Relaxed structures from a DFT study of Mo on Si's site in SiC (P63mc)

They can include metastable forms and reference structures, such as a clean host or a free molecule. Learned potentials proposed many of the starting structures, and made any amorphous part.

A periodic cell (C48MoSi47, charge -1, net moment 3 μB), relaxed in DD-RSH-CAM:
96
Lattice="0 0 10.0772 9.2335 5.3309 0 0 10.6619 0" pbc="T T T"
Si 1.559 2.685 0.001
Si 3.078 5.336 0.002
Si 3.107 10.671 0
Si 6.159 10.659 0.002
Si 7.686 13.321 -0.001
C 1.546 2.674 1.894
C 4.618 2.666 1.884
C 0.002 5.334 1.887
C 3.078 5.334 1.891
C 6.152 5.332 1.891
C 1.542 7.998 1.889
C 4.621 7.997 1.887
C 7.697 7.999 1.889
C 3.088 10.663 1.894
C 6.158 10.661 1.891
C 7.693 13.324 1.892
C 0.017 10.67 1.998
Si 0.008 1.776 2.532
Si 3.078 1.777 2.519
Si 1.54 4.446 2.517
Si 4.615 4.444 2.516
Si 7.706 4.449 2.503
Si 3.08 7.108 2.515
Si 6.157 7.104 2.517
Si 1.542 9.78 2.535
Si 4.62 9.773 2.517
Si 7.696 9.776 2.516
Si 6.156 12.438 2.516
Si 9.23 12.442 2.517
C 3.072 1.774 4.415
C 1.537 4.449 4.411
C 4.608 4.436 4.409
C 7.681 4.436 4.425
C 3.084 7.104 4.409
C 6.157 7.106 4.414
C 9.231 7.123 4.434
C 1.55 9.764 4.435
C 4.621 9.768 4.411
C 7.695 9.781 4.41
C 6.146 12.435 4.409
C 9.232 12.442 4.414
Si 1.537 2.675 5.039
Si 4.612 2.662 5.039
Si 0 5.336 5.04
Si 3.078 5.33 5.037
Si 6.149 5.323 5.034
Si 9.231 5.33 5.042
Si 1.547 7.99 5.038
Si 4.621 7.994 5.04
Si 7.693 8.007 5.037
Si 3.085 10.656 5.04
Si 6.155 10.663 5.037
Si 7.684 13.326 5.033
C 1.54 2.678 6.918
C 4.612 2.663 6.926
C 3.078 5.33 6.923
C 6.14 5.326 6.913
C 1.548 7.986 6.916
C 4.619 7.994 6.929
C 7.689 8.01 6.915
C 3.09 10.657 6.918
C 6.155 10.663 6.923
C 9.232 10.665 6.928
C 7.682 13.317 6.912
C 0.001 0.001 6.967
Si 7.657 6.238 7.544
Si 9.231 14.173 7.545
Si 1.577 0.91 7.561
Si 3.078 3.558 7.567
Si 6.154 3.553 7.555
Si 1.543 6.215 7.563
Si 4.612 6.218 7.569
Si 3.078 8.883 7.558
Si 6.154 8.891 7.564
Si 9.232 8.886 7.558
Si 4.621 11.549 7.566
Si 7.691 11.547 7.57
C 1.705 0.985 9.406
C 6.147 3.549 9.445
C 7.532 6.305 9.39
C 9.226 14.031 9.391
C 0.001 3.557 9.452
C 3.09 3.582 9.459
C 1.548 6.196 9.455
C 4.59 6.221 9.461
C 3.08 8.885 9.453
C 6.141 8.905 9.457
C 4.646 11.549 9.458
C 7.681 11.528 9.461
Mo 9.218 5.322 10.001
Si 4.613 2.665 10.069
Si 6.146 5.327 10.076
Si 1.548 7.969 10.071
Si 4.615 7.993 10.073
Si 7.677 8.017 10.071
Si 9.228 10.664 10.073

A periodic cell (C48MoSi47, charge -2), relaxed in DD-RSH-CAM:
96
Lattice="0 0 10.0772 9.2335 5.3309 0 0 10.6619 0" pbc="T T T"
Si 1.569 2.684 0.023
Si 4.623 2.669 0.004
Si -0.001 5.324 0.007
Si 3.078 5.333 0.014
Si 6.122 5.353 0.022
Si 1.537 7.959 0.023
Si 4.612 7.999 0.006
Si 7.66 8.014 0.022
Si 3.109 10.679 0.022
Si 6.158 10.663 0.013
Si 7.696 13.289 0.022
C 0.001 0.002 1.851
C 1.543 2.673 1.912
C 4.616 2.666 1.898
C 0.002 5.333 1.901
C 3.078 5.332 1.907
C 6.147 5.33 1.911
C 1.544 7.992 1.911
C 4.619 7.998 1.901
C 7.694 8.004 1.91
C 3.086 10.66 1.911
C 6.157 10.662 1.906
C 7.688 13.323 1.911
Si -0.001 1.735 2.497
Si 3.075 1.774 2.531
Si 1.538 4.443 2.536
Si 4.615 4.441 2.534
Si 7.73 4.465 2.498
Si 3.079 7.109 2.534
Si 6.158 7.106 2.529
Si 1.501 9.795 2.496
Si 4.618 9.773 2.536
Si 7.696 9.774 2.534
Si 6.152 12.44 2.534
Si 9.232 12.443 2.53
C 3.076 1.775 4.427
C 4.612 4.437 4.425
C 7.695 4.444 4.422
C 1.537 4.451 4.426
C 0 7.11 4.426
C 3.085 7.106 4.424
C 6.156 7.107 4.425
C 9.232 7.111 4.422
C 1.539 9.772 4.421
C 4.623 9.768 4.426
C 7.698 9.781 4.424
C 6.149 12.437 4.425
Si 1.53 2.668 5.045
Si 6.158 5.325 5.045
Si 1.545 8.002 5.046
Si 7.701 7.999 5.046
Si 3.075 10.652 5.044
Si 7.69 13.334 5.045
Si 0.002 0.002 5.083
Si 4.613 2.663 5.057
Si 0.001 5.338 5.059
Si 3.079 5.332 5.054
Si 4.622 7.993 5.059
Si 6.158 10.662 5.053
C 1.537 2.685 6.918
C 3.079 5.327 6.936
C 6.142 5.322 6.92
C 1.551 7.983 6.922
C 4.616 7.994 6.945
C 7.689 8.014 6.921
C 3.094 10.65 6.918
C 6.153 10.663 6.935
C 9.231 10.663 6.946
C 4.617 13.326 6.944
C 7.681 13.319 6.921
C 0.004 0.003 6.985
Si 1.581 0.912 7.586
Si 3.078 3.552 7.579
Si 6.168 3.561 7.577
Si 1.543 6.217 7.575
Si 4.617 6.214 7.575
Si 7.659 6.24 7.589
Si 0 8.845 7.588
Si 3.066 8.89 7.573
Si 6.155 8.888 7.575
Si 9.232 8.872 7.573
Si 4.616 11.549 7.579
Si 7.69 11.552 7.575
C 1.769 1.022 9.393
C 7.467 6.349 9.394
C 9.231 13.954 9.394
C 3.102 3.585 9.472
C 6.165 3.561 9.473
C 1.554 6.181 9.468
C 4.577 6.226 9.47
C 3.07 8.888 9.47
C 6.131 8.919 9.468
C 9.232 8.876 9.47
C 7.683 11.514 9.469
C 4.656 11.556 9.472
Mo 0.009 10.665 9.634

A periodic cell (C48MoSi47, charge -4), relaxed in DD-RSH-CAM:
96
Lattice="0 0 10.0772 9.2335 5.3309 0 0 10.6619 0" pbc="T T T"
Si 1.557 2.682 0.013
Si 3.067 5.337 0
Si 6.151 5.326 0.003
Si 1.529 7.963 0.003
Si 7.664 8.001 0.002
Si 3.107 10.671 0.014
Si 6.154 10.652 0
Si 7.687 13.327 0.003
C 0.024 10.673 1.85
C 1.546 2.682 1.902
C 4.615 2.664 1.882
C 0.003 5.335 1.888
C 3.081 5.335 1.896
C 6.149 5.328 1.892
C 1.546 7.993 1.895
C 4.623 7.997 1.89
C 7.696 8.003 1.894
C 3.097 10.659 1.902
C 6.162 10.663 1.897
C 7.69 13.323 1.894
Si 7.744 4.47 2.436
Si 0.01 1.731 2.476
Si 3.071 1.774 2.513
Si 1.539 4.446 2.515
Si 4.618 4.444 2.517
Si 3.083 7.109 2.516
Si 6.16 7.1 2.512
Si 1.506 9.803 2.48
Si 4.621 9.77 2.515
Si 7.697 9.776 2.518
Si 6.159 12.44 2.516
Si 9.228 12.447 2.512
C 0 1.781 4.408
C 3.075 1.775 4.413
C 4.61 4.436 4.411
C 7.695 4.442 4.395
C 1.536 4.454 4.411
C 0 7.114 4.411
C 3.087 7.106 4.412
C 6.161 7.105 4.412
C 1.544 9.77 4.409
C 4.626 9.765 4.412
C 7.698 9.782 4.413
C 6.147 12.436 4.411
Si 1.529 2.67 5.033
Si 4.612 2.662 5.048
Si 0.001 5.342 5.049
Si 3.081 5.333 5.043
Si 6.165 5.32 5.032
Si 1.545 8.004 5.036
Si 4.627 7.991 5.048
Si 7.705 7.998 5.036
Si 3.078 10.651 5.033
Si 6.159 10.663 5.043
Si 7.69 13.34 5.031
Si 0.003 10.662 5.068
C 1.534 2.687 6.904
C 4.616 2.665 6.933
C -0.001 5.333 6.934
C 3.076 5.33 6.923
C 6.14 5.323 6.907
C 1.55 7.986 6.911
C 4.619 7.994 6.933
C 7.691 8.009 6.911
C 3.096 10.646 6.905
C 6.154 10.66 6.924
C 7.679 13.317 6.906
C 0.01 10.665 6.962
Si 1.583 0.914 7.578
Si 3.072 3.554 7.567
Si 6.17 3.562 7.565
Si 1.542 6.222 7.565
Si 4.616 6.215 7.571
Si 7.665 6.228 7.581
Si 3.067 8.888 7.565
Si 6.16 8.885 7.566
Si 9.232 8.871 7.565
Si 4.615 11.544 7.566
Si 7.691 11.552 7.571
Si 9.226 14.183 7.582
C 7.449 6.342 9.378
C 1.803 11.701 9.381
C 9.218 13.943 9.381
C 6.132 3.542 9.452
C 3.083 3.592 9.457
C 1.543 6.184 9.456
C 4.573 6.216 9.464
C 3.07 8.879 9.458
C 6.128 8.908 9.458
C 9.223 8.882 9.457
C 4.653 11.54 9.456
C 7.668 11.517 9.464
Mo 0.036 0.021 9.598
Si 4.596 2.655 10.062
Si 4.606 7.989 10.07
Si 9.219 10.659 10.068

A periodic cell (C48MoSi47, charge -3, net moment 1 μB), relaxed in DD-RSH-CAM:
96
Lattice="0 0 10.0772 9.2335 5.3309 0 0 10.6619 0" pbc="T T T"
Si 1.562 2.687 0.019
Si 3.072 5.336 0.01
Si 6.135 5.34 0.01
Si 1.533 7.961 0.014
Si 4.607 7.994 0.003
Si 7.662 8.008 0.014
Si 3.111 10.673 0.019
Si 6.157 10.656 0.01
Si 9.225 10.658 0.002
Si 7.691 13.307 0.01
C 0.014 0.007 1.851
C 1.545 2.679 1.91
C 4.613 2.664 1.894
C 0.002 5.336 1.899
C 3.08 5.335 1.905
C 6.148 5.329 1.902
C 1.546 7.992 1.905
C 4.622 7.997 1.899
C 7.694 8.005 1.905
C 3.093 10.661 1.91
C 6.16 10.663 1.905
C 7.689 13.323 1.903
Si 0.004 1.735 2.488
Si 3.072 1.774 2.527
Si 1.538 4.446 2.53
Si 4.617 4.441 2.528
Si 7.737 4.468 2.471
Si 3.081 7.111 2.529
Si 6.161 7.103 2.525
Si 1.505 9.798 2.49
Si 4.62 9.772 2.53
Si 7.697 9.775 2.529
Si 6.155 12.442 2.528
Si 9.23 12.447 2.525
C 3.072 1.774 4.426
C 4.611 4.435 4.421
C 7.696 4.445 4.41
C 1.536 4.454 4.422
C 0 7.114 4.423
C 3.087 7.106 4.422
C 6.161 7.106 4.423
C 9.232 7.111 4.416
C 1.542 9.77 4.417
C 4.625 9.766 4.423
C 7.698 9.783 4.422
C 6.146 12.438 4.421
Si 1.527 2.671 5.043
Si 6.161 5.322 5.043
Si 1.546 8.003 5.047
Si 7.704 8 5.046
Si 3.077 10.649 5.044
Si 7.69 13.338 5.042
Si 0.005 0.002 5.081
Si 4.61 2.662 5.057
Si 0.001 5.341 5.059
Si 3.08 5.333 5.053
Si 4.626 7.992 5.059
Si 6.158 10.664 5.053
C 1.534 2.688 6.915
C 4.614 2.664 6.944
C 3.078 5.329 6.933
C 6.142 5.323 6.917
C 1.548 7.984 6.922
C 4.618 7.993 6.944
C 7.688 8.01 6.922
C 3.096 10.647 6.915
C 6.154 10.663 6.933
C 9.231 10.664 6.944
C 7.679 13.32 6.917
C 0.011 10.667 6.974
Si 1.584 0.915 7.583
Si 3.073 3.554 7.578
Si 6.169 3.562 7.575
Si 1.542 6.219 7.575
Si 4.617 6.214 7.577
Si 7.665 6.229 7.592
Si 3.066 8.888 7.572
Si 6.157 8.888 7.575
Si 9.231 8.871 7.572
Si 4.615 11.547 7.578
Si 7.69 11.554 7.577
Si 9.226 14.183 7.591
C 1.801 1.04 9.386
C 7.455 6.346 9.392
C 9.223 13.946 9.392
C 3.093 3.59 9.469
C 6.147 3.55 9.465
C 1.548 6.181 9.467
C 4.573 6.223 9.471
C 3.07 8.883 9.466
C 6.127 8.913 9.467
C 9.227 8.881 9.466
C 4.656 11.548 9.469
C 7.674 11.514 9.471
Mo 0.037 0.021 9.612
Si 4.61 2.663 10.074

A periodic cell (C48MoSi47, charge -1, net moment 1 μB), relaxed in DD-RSH-CAM:
96
Lattice="0 0 10.0772 9.2335 5.3309 0 0 10.6619 0" pbc="T T T"
Si 1.566 2.674 0.009
Si 3.081 5.327 0.004
Si 6.129 5.347 0.012
Si 1.559 7.954 0.012
Si 7.667 8.035 0.011
Si 3.098 10.681 0.008
Si 6.154 10.666 0.004
Si 7.691 13.296 0.013
C 1.542 2.669 1.898
C 4.617 2.667 1.889
C 0.001 5.335 1.889
C 3.078 5.331 1.894
C 6.15 5.332 1.899
C 9.23 5.328 1.906
C 1.546 7.995 1.9
C 4.62 7.996 1.889
C 7.698 8.004 1.9
C 3.083 10.663 1.897
C 6.155 10.663 1.894
C 7.691 13.323 1.9
Si 0.004 1.748 2.51
Si 3.076 1.776 2.521
Si 1.536 4.444 2.521
Si 4.615 4.442 2.523
Si 7.716 4.456 2.509
Si 0 7.112 2.522
Si 3.081 7.108 2.523
Si 6.159 7.108 2.522
Si 1.516 9.792 2.51
Si 4.616 9.771 2.521
Si 7.695 9.777 2.523
Si 6.153 12.438 2.523
C -0.001 1.781 4.426
C 3.076 1.775 4.418
C 1.536 4.45 4.412
C 4.61 4.438 4.414
C 7.684 4.437 4.428
C 3.086 7.105 4.413
C 6.158 7.107 4.417
C 1.542 9.769 4.427
C 4.622 9.768 4.413
C 7.696 9.783 4.413
C 6.147 12.436 4.415
C 9.232 12.442 4.417
Si 1.536 2.673 5.036
Si 4.614 2.665 5.044
Si 0 5.337 5.043
Si 3.078 5.331 5.04
Si 6.151 5.324 5.037
Si 1.547 7.994 5.034
Si 4.622 7.993 5.043
Si 7.698 8.005 5.034
Si 3.083 10.655 5.036
Si 6.156 10.663 5.039
Si 7.685 13.327 5.037
Si 9.23 5.328 5.058
C 1.544 2.683 6.913
C 4.618 2.666 6.933
C 0 5.333 6.932
C 3.08 5.331 6.925
C 6.142 5.329 6.916
C 1.554 7.983 6.911
C 4.619 7.996 6.932
C 7.691 8.017 6.91
C 3.096 10.656 6.913
C 6.157 10.664 6.924
C 7.685 13.317 6.916
C 0.007 0.005 6.998
Si 1.589 0.917 7.566
Si 0.002 3.552 7.56
Si 3.083 3.559 7.565
Si 6.165 3.56 7.562
Si 1.545 6.215 7.563
Si 4.613 6.219 7.567
Si 7.651 6.25 7.555
Si 0.004 8.833 7.554
Si 3.077 8.887 7.56
Si 6.155 8.893 7.563
Si 7.692 11.547 7.567
Si 4.624 11.552 7.565
C 1.695 0.979 9.403
C 7.508 6.345 9.39
C 0.013 8.658 9.39
C 0.005 3.551 9.457
C 3.099 3.574 9.458
C 6.167 3.562 9.458
C 1.557 6.184 9.457
C 4.587 6.224 9.461
C 3.077 8.89 9.457
C 6.135 8.919 9.456
C 7.684 11.523 9.461
C 4.645 11.558 9.457
Mo 9.172 15.951 9.811
Si 4.622 2.669 10.075
Si 0.001 5.328 10.075
Si 4.615 8 10.075
